Relaxed structures from a DFT study of an N vacancy near the interface of Si3N4 on Si(001)

They can include metastable forms and reference structures, such as a clean host or a free molecule. Learned potentials proposed many of the starting structures, and made any amorphous part.

A reaction's end (H19N71Si163, charge +2), relaxed in r2SCAN:
253
Lattice="11.5491 0 0 0 11.5491 0 0.5542 0.4135 28.1478" pbc="T T T"
N 6.874 3.538 0.027
Si 6.57 8.958 0.03
N 11.416 5.003 0.116
N 6.576 10.65 0.139
H 0.082 5.986 0.242
N 4.041 3.931 0.489
N 4.165 0.217 0.586
Si 9.733 0.436 0.812
Si 9.927 4.533 0.965
Si 9.726 8.47 0.951
Si 2.481 3.441 1.137
Si 5.652 3.797 1.212
Si 2.55 11.521 1.223
Si 2.811 7.719 1.32
Si 5.652 11.41 1.419
Si 5.213 7.833 1.531
Si 9.964 2.355 2.24
Si 2.122 5.657 2.346
Si 9.76 6.378 2.376
Si 5.882 5.807 2.506
Si 9.633 10.176 2.509
Si 5.996 1.916 2.583
Si 2.155 9.627 2.574
Si 2.264 1.799 2.714
Si 5.712 9.66 2.935
Si 8.034 2.148 3.736
Si 0.178 6.03 3.69
Si 0.204 2.131 3.796
Si 7.869 6.037 3.769
Si 0.096 9.867 3.771
Si 3.963 5.755 3.886
Si 7.812 9.838 3.96
Si 4.146 1.919 4.055
Si 3.828 9.729 4.216
Si 0.173 4.096 5.122
Si 7.918 4.069 5.125
Si 0.156 7.904 5.143
Si 0.157 0.209 5.203
Si 7.887 0.258 5.236
Si 7.843 7.869 5.248
Si 4.035 3.914 5.31
Si 3.945 7.681 5.318
Si 3.996 0.106 5.499
Si 9.819 4.035 6.52
Si 9.799 7.837 6.548
Si 9.8 0.159 6.601
Si 2.054 4.01 6.573
Si 6.012 4.011 6.566
Si 2.008 7.828 6.609
Si 5.92 7.82 6.601
Si 2.002 0.186 6.692
Si 6.002 0.166 6.687
Si 9.796 2.126 7.919
Si 9.799 5.928 7.935
Si 9.798 9.747 7.942
Si 2.022 2.131 7.995
Si 5.959 2.122 7.983
Si 2.041 5.914 7.965
Si 5.95 5.91 7.965
Si 2.051 9.749 7.972
Si 5.958 9.736 7.976
Si 3.993 2.13 9.298
Si 7.894 2.119 9.313
Si 3.994 5.937 9.29
Si 7.88 5.923 9.307
Si 11.691 5.911 9.339
Si 3.999 9.744 9.298
Si 7.88 9.703 9.323
Si 11.695 9.716 9.346
Si 11.665 2.123 9.352
Si 3.987 11.7 10.586
Si 7.88 11.689 10.583
Si 11.687 11.693 10.622
Si 3.979 4.045 10.679
Si 7.866 4.034 10.703
Si 11.689 4.033 10.74
Si 3.994 7.828 10.697
Si 7.866 7.794 10.729
Si 11.705 7.799 10.745
Si 2.07 11.718 11.95
Si 5.936 11.699 11.886
Si 5.908 4.054 12.029
Si 9.77 11.636 11.971
Si 9.77 4.041 12.099
Si 2.085 4.053 12.086
Si 2.093 7.806 12.117
Si 5.912 7.796 12.077
Si 9.78 7.758 12.119
Si 5.891 2.054 13.236
Si 9.774 2.023 13.272
Si 2.1 2.071 13.331
Si 2.032 9.827 13.329
Si 5.969 9.816 13.274
Si 9.761 9.734 13.37
Si 5.88 5.894 13.532
Si 2.102 5.904 13.585
Si 9.777 5.89 13.599
Si 7.808 1.965 14.532
Si 11.695 2.024 14.611
Si 4.024 9.936 14.553
Si 4.042 2.087 14.682
Si 7.831 9.705 14.719
Si 11.673 9.776 14.735
Si 7.783 5.839 14.934
Si 11.737 5.903 14.997
Si 4.014 5.882 15.05
Si 7.8 3.714 16.04
Si 4.052 8.142 15.968
Si 7.853 11.687 15.969
Si 11.622 11.732 16.047
Si 11.682 3.79 16.138
Si 4.038 11.751 16.062
Si 7.728 7.843 16.211
Si 11.761 7.965 16.249
Si 4.061 3.724 16.37
H 9.598 9.855 17.082
Si 9.679 0.73 17.342
Si 9.703 3.195 17.27
Si 9.697 8.382 17.364
Si 2.28 8.592 17.398
Si 6.004 11.639 17.419
Si 2.05 11.709 17.363
Si 1.996 3.176 17.477
Si 5.799 8.443 17.496
Si 6.107 3.167 17.627
N 5.996 10.06 18.198
N 2.131 10.184 18.243
N 1.85 1.625 18.384
H 1.846 4.271 18.443
N 6.223 1.51 18.464
N 2.586 7.298 18.526
N 5.45 7.237 18.697
N 9.521 4.087 18.799
N 6.446 4.309 18.932
H 6.23 6.619 18.901
H 6.651 10.022 18.986
H 11.393 7.476 19.059
Si 11 4.89 19.418
Si 3.984 6.679 19.407
N 3.781 4.943 19.517
N 11.182 10.056 19.521
Si 10.054 11.371 19.522
Si 8.018 4.122 19.647
Si 1.213 7.286 19.583
Si 9.863 8.889 19.664
Si 1.313 10.175 19.815
Si 1.079 1.571 19.981
H 10.324 2.021 19.991
N 10.927 1.209 20.082
Si 6.379 1.677 20.238
Si 5.204 4.231 20.205
N 8.856 10.293 20.259
N 1.022 3.305 20.516
Si 2.32 4.659 20.53
N 7.752 2.669 20.611
N 1.627 8.707 20.559
N 5.019 2.634 20.71
N 1.648 6.23 20.81
N 1.712 11.611 20.765
H 4.016 10.183 20.927
N 8.281 5.131 21.04
N 9.268 7.873 20.976
H 6.134 8.611 21.138
N 10.815 5.182 21.191
N 4.082 7.107 21.169
H 6.518 5.675 21.532
Si 2.524 7.661 21.535
N 6.021 0.574 21.556
N 5.719 5.062 21.636
Si 8.368 9.316 21.63
Si 9.484 6.238 21.659
N 6.644 9.261 21.732
Si 8.343 3.643 21.926
Si 11.346 3.644 21.863
N 4.014 10.395 21.925
N 3.13 4.395 22.003
Si 4.9 1.793 22.211
N 9.88 2.874 22.245
Si 2.688 11.484 22.249
Si 4.293 5.712 22.263
Si 5.717 10.589 22.318
N 3.196 1.571 22.471
H 11.61 8.794 22.517
H 11.057 11.547 22.794
Si 2.531 3.094 22.942
N 0.82 3.091 23.137
N 2.412 8.049 23.12
N 11.309 7.997 23.067
N 8.97 9.581 23.267
N 9.239 6.481 23.398
N 8.066 3.83 23.638
N 8.262 0.981 23.825
N 5.473 2.079 23.85
Si 9.187 2.438 23.781
Si 9.813 8.118 23.834
N 2.094 10.824 23.798
N 10.91 11.545 23.801
N 4.235 5.966 23.967
Si 1.097 7.437 23.955
N 6.078 10.854 24.025
N 1.351 5.798 24.127
Si 9.247 11.116 24.181
H 4.455 7.921 24.265
Si 2.683 9.24 24.3
Si 6.631 0.92 24.447
N 3.053 3.529 24.491
Si 8.4 5.341 24.451
H 0.595 5.286 24.573
N 4.321 8.838 24.683
Si 12.001 2.768 24.781
Si 2.829 5.229 24.783
Si 0.81 11.544 24.766
N 7.047 6.291 24.905
N 10.303 2.531 25.001
Si 4.482 2.808 25.114
Si 5.503 5.645 25.06
N 1.424 8.444 25.337
Si 5.575 9.783 25.287
N 1.303 1.499 25.495
N 10.109 8.407 25.562
N 5.245 4.15 25.839
N 11.955 4.075 25.9
N 8.829 10.865 25.861
N 9.123 4.891 25.984
N 11.892 10.727 26.146
N 6.606 1.025 26.202
Si 10.307 3.716 26.204
N 3.944 1.712 26.327
N 7.006 8.848 26.285
Si 11.676 9.045 26.257
Si 8.835 9.246 26.349
N 2.814 5.377 26.527
Si 6.792 7.082 26.456
N 4.786 10.569 26.549
N 5.214 6.534 26.613
Si 2.314 1.716 26.911
Si 8.023 0.402 27.037
Si 5.064 0.628 27.006
H 4.043 10.041 26.987
Si 4.442 5.087 27.102
Si 1.423 4.569 27.158
H 10.209 3.238 27.587
Si 8.598 5.082 27.654
N 7.824 6.59 27.697
Si 12.012 11.071 27.822
N 9.056 1.324 27.933
N 2.071 3.173 27.927
H 2.977 8.308 28.039
N 11.62 9.248 28.03
N 2.041 11.889 27.986
H 7.749 2.98 28.101
H 8.428 7.314 28.071
N 8.856 9.021 28.064

A reaction's end (H19N71Si163, charge +2), relaxed in r2SCAN:
253
Lattice="11.5491 0 0 0 11.5491 0 0.5542 0.4135 28.1478" pbc="T T T"
N 6.861 3.532 0.019
N 11.393 5.015 0.086
Si 6.569 8.955 0.061
N 6.555 10.645 0.128
H 0.102 5.978 0.268
N 4.037 3.936 0.488
N 4.157 0.218 0.581
Si 9.718 0.453 0.817
Si 9.921 4.539 0.974
Si 9.722 8.47 0.978
Si 2.474 3.452 1.15
Si 5.65 3.796 1.218
Si 2.543 11.519 1.23
Si 2.811 7.717 1.323
Si 5.643 11.412 1.425
Si 5.208 7.826 1.545
Si 9.968 2.363 2.227
Si 2.121 5.656 2.344
Si 9.763 6.377 2.37
Si 5.886 5.802 2.511
Si 9.63 10.198 2.496
Si 5.994 1.914 2.581
Si 2.158 9.631 2.568
Si 2.26 1.795 2.706
Si 5.714 9.667 2.934
Si 8.035 2.151 3.728
Si 0.178 6.039 3.695
Si 0.199 2.135 3.793
Si 7.871 6.039 3.772
Si 0.099 9.871 3.768
Si 3.964 5.759 3.889
Si 7.82 9.836 3.957
Si 4.143 1.918 4.054
Si 3.832 9.722 4.218
Si 0.178 4.095 5.11
Si 7.923 4.067 5.118
Si 0.162 7.909 5.135
Si 0.161 0.209 5.194
Si 7.888 0.258 5.227
Si 7.848 7.872 5.243
Si 4.039 3.913 5.302
Si 3.946 7.686 5.322
Si 3.999 0.108 5.493
Si 9.824 4.037 6.513
Si 9.806 7.837 6.545
Si 9.805 0.159 6.596
Si 2.056 4.011 6.565
Si 6.014 4.013 6.561
Si 2.011 7.825 6.61
Si 5.929 7.822 6.606
Si 2.006 0.185 6.688
Si 6.007 0.169 6.684
Si 9.804 2.128 7.911
Si 9.808 5.927 7.926
Si 9.802 9.746 7.937
Si 2.027 2.133 7.988
Si 5.967 2.126 7.981
Si 2.043 5.911 7.959
Si 5.961 5.91 7.963
Si 2.053 9.747 7.968
Si 5.969 9.743 7.981
Si 3.998 2.131 9.294
Si 7.905 2.121 9.312
Si 11.671 2.122 9.349
Si 3.998 5.935 9.283
Si 7.891 5.917 9.305
Si 11.697 5.905 9.334
Si 4.003 9.75 9.295
Si 7.896 9.713 9.337
Si 11.701 9.718 9.344
Si 3.994 0.156 10.586
Si 7.902 0.159 10.604
Si 11.692 11.692 10.623
Si 3.989 4.047 10.675
Si 7.884 4.032 10.71
Si 11.694 4.032 10.739
Si 3.999 7.827 10.691
Si 7.875 7.788 10.726
Si 11.706 7.792 10.737
Si 2.075 11.713 11.948
Si 5.942 11.695 11.886
Si 5.917 4.052 12.023
Si 9.802 11.648 12.001
Si 9.791 4.038 12.112
Si 2.092 4.054 12.08
Si 2.094 7.81 12.105
Si 5.917 7.796 12.069
Si 9.785 7.757 12.112
Si 5.914 2.056 13.232
Si 9.808 2.041 13.322
Si 2.111 2.074 13.328
Si 2.04 9.822 13.332
Si 5.978 9.812 13.273
Si 9.763 9.725 13.371
Si 5.893 5.892 13.524
Si 2.105 5.906 13.574
Si 9.778 5.891 13.602
Si 7.825 1.959 14.53
Si 4.034 9.914 14.544
Si 4.046 2.029 14.658
Si 11.761 2.031 14.683
Si 7.837 9.697 14.714
Si 11.673 9.77 14.723
Si 7.786 5.844 14.934
Si 4.016 5.89 15.023
Si 11.743 5.935 14.988
Si 7.789 3.714 16.026
Si 4.054 8.13 15.98
Si 7.845 11.68 15.964
Si 4.04 11.719 16.067
Si 11.622 11.7 16.067
Si 11.654 3.867 16.207
Si 7.727 7.839 16.217
Si 4.07 3.705 16.33
Si 11.755 7.974 16.258
H 9.597 9.86 17.101
Si 9.666 0.708 17.338
Si 1.968 3.016 17.311
Si 9.67 3.166 17.276
Si 2.051 11.649 17.34
Si 9.69 8.383 17.366
Si 2.27 8.573 17.39
Si 6.011 11.624 17.405
Si 5.811 8.447 17.49
Si 6.12 3.13 17.619
N 6.021 10.057 18.205
N 2.151 10.152 18.257
N 1.832 1.604 18.358
N 6.225 1.495 18.464
H 3.608 4.62 18.497
N 2.579 7.278 18.54
N 5.447 7.278 18.744
N 9.512 4.078 18.8
N 6.417 4.292 18.926
H 6.756 10.027 18.921
H 11.386 7.443 19.041
H 6.26 6.857 19.183
Si 10.997 4.868 19.399
Si 3.978 6.778 19.439
N 3.711 4.933 19.47
N 11.177 10.05 19.521
Si 10.046 11.363 19.518
Si 8.005 4.121 19.647
Si 1.196 7.292 19.591
Si 9.852 8.884 19.663
Si 1.309 10.171 19.808
Si 1.068 1.552 19.966
H 10.319 2.018 19.973
N 10.921 1.207 20.077
Si 6.372 1.652 20.234
Si 5.228 4.186 20.219
N 8.849 10.286 20.259
N 1.013 3.307 20.48
N 7.727 2.674 20.61
Si 2.205 4.67 20.609
N 1.616 8.706 20.559
N 4.997 2.608 20.701
N 1.607 6.247 20.841
N 1.712 11.61 20.752
H 4.041 10.265 20.889
N 8.262 5.13 21.042
N 9.261 7.865 20.972
H 6.166 8.703 21.028
N 10.8 5.16 21.166
N 4.037 7.078 21.173
H 6.525 5.651 21.503
N 6.014 0.56 21.55
N 5.683 5.089 21.585
Si 2.489 7.676 21.562
Si 8.373 9.312 21.644
Si 9.477 6.236 21.662
N 6.647 9.249 21.738
Si 8.333 3.634 21.93
Si 11.316 3.629 21.863
N 4.011 10.391 21.903
N 3.14 4.387 21.974
Si 4.896 1.768 22.22
N 9.862 2.858 22.238
Si 4.28 5.711 22.283
Si 5.716 10.574 22.331
Si 2.682 11.47 22.253
N 3.189 1.563 22.46
H 11.607 8.836 22.593
H 11.048 11.538 22.792
Si 2.533 3.079 22.942
N 0.82 3.089 23.111
N 11.309 7.994 23.075
N 2.412 8.053 23.139
N 8.971 9.571 23.27
N 9.248 6.466 23.397
N 8.056 3.823 23.633
N 8.256 0.971 23.822
N 5.469 2.069 23.843
Si 9.174 2.427 23.789
N 2.09 10.815 23.794
N 10.906 11.538 23.8
Si 9.813 8.109 23.853
N 4.239 5.959 23.966
Si 1.093 7.437 23.978
N 6.077 10.842 24.025
N 1.359 5.794 24.111
Si 9.245 11.109 24.195
H 4.459 7.92 24.256
Si 2.683 9.24 24.331
Si 6.627 0.908 24.458
N 3.061 3.531 24.471
Si 8.401 5.331 24.464
H 0.61 5.278 24.572
N 4.325 8.835 24.676
Si 12.002 2.767 24.772
Si 2.828 5.226 24.795
Si 0.805 11.543 24.772
N 7.05 6.288 24.897
N 10.307 2.535 24.985
Si 4.481 2.801 25.12
Si 5.509 5.642 25.07
Si 5.58 9.772 25.303
N 1.42 8.443 25.353
N 1.309 1.501 25.479
N 10.104 8.407 25.57
N 5.239 4.147 25.834
N 11.964 4.081 25.875
N 8.817 10.858 25.862
N 9.123 4.873 25.984
N 11.886 10.729 26.148
N 6.594 1.022 26.198
Si 10.318 3.711 26.207
N 3.936 1.709 26.321
N 6.999 8.845 26.279
Si 11.67 9.05 26.28
Si 8.826 9.243 26.365
N 2.813 5.378 26.523
Si 6.794 7.083 26.459
N 4.761 10.573 26.53
N 5.215 6.53 26.603
Si 2.308 1.717 26.921
Si 8.012 0.401 27.049
Si 5.054 0.624 27.014
H 4.067 10.025 27.022
Si 4.441 5.086 27.111
Si 1.415 4.57 27.159
H 10.26 3.215 27.578
Si 8.597 5.069 27.666
N 7.832 6.584 27.683
Si 11.998 11.085 27.832
N 9.047 1.335 27.916
N 2.066 3.178 27.92
H 2.986 8.312 28.039
N 11.609 9.258 28.037
N 2.036 11.888 27.98
H 7.753 2.977 28.117
H 8.422 7.308 28.08
N 8.849 9.016 28.072
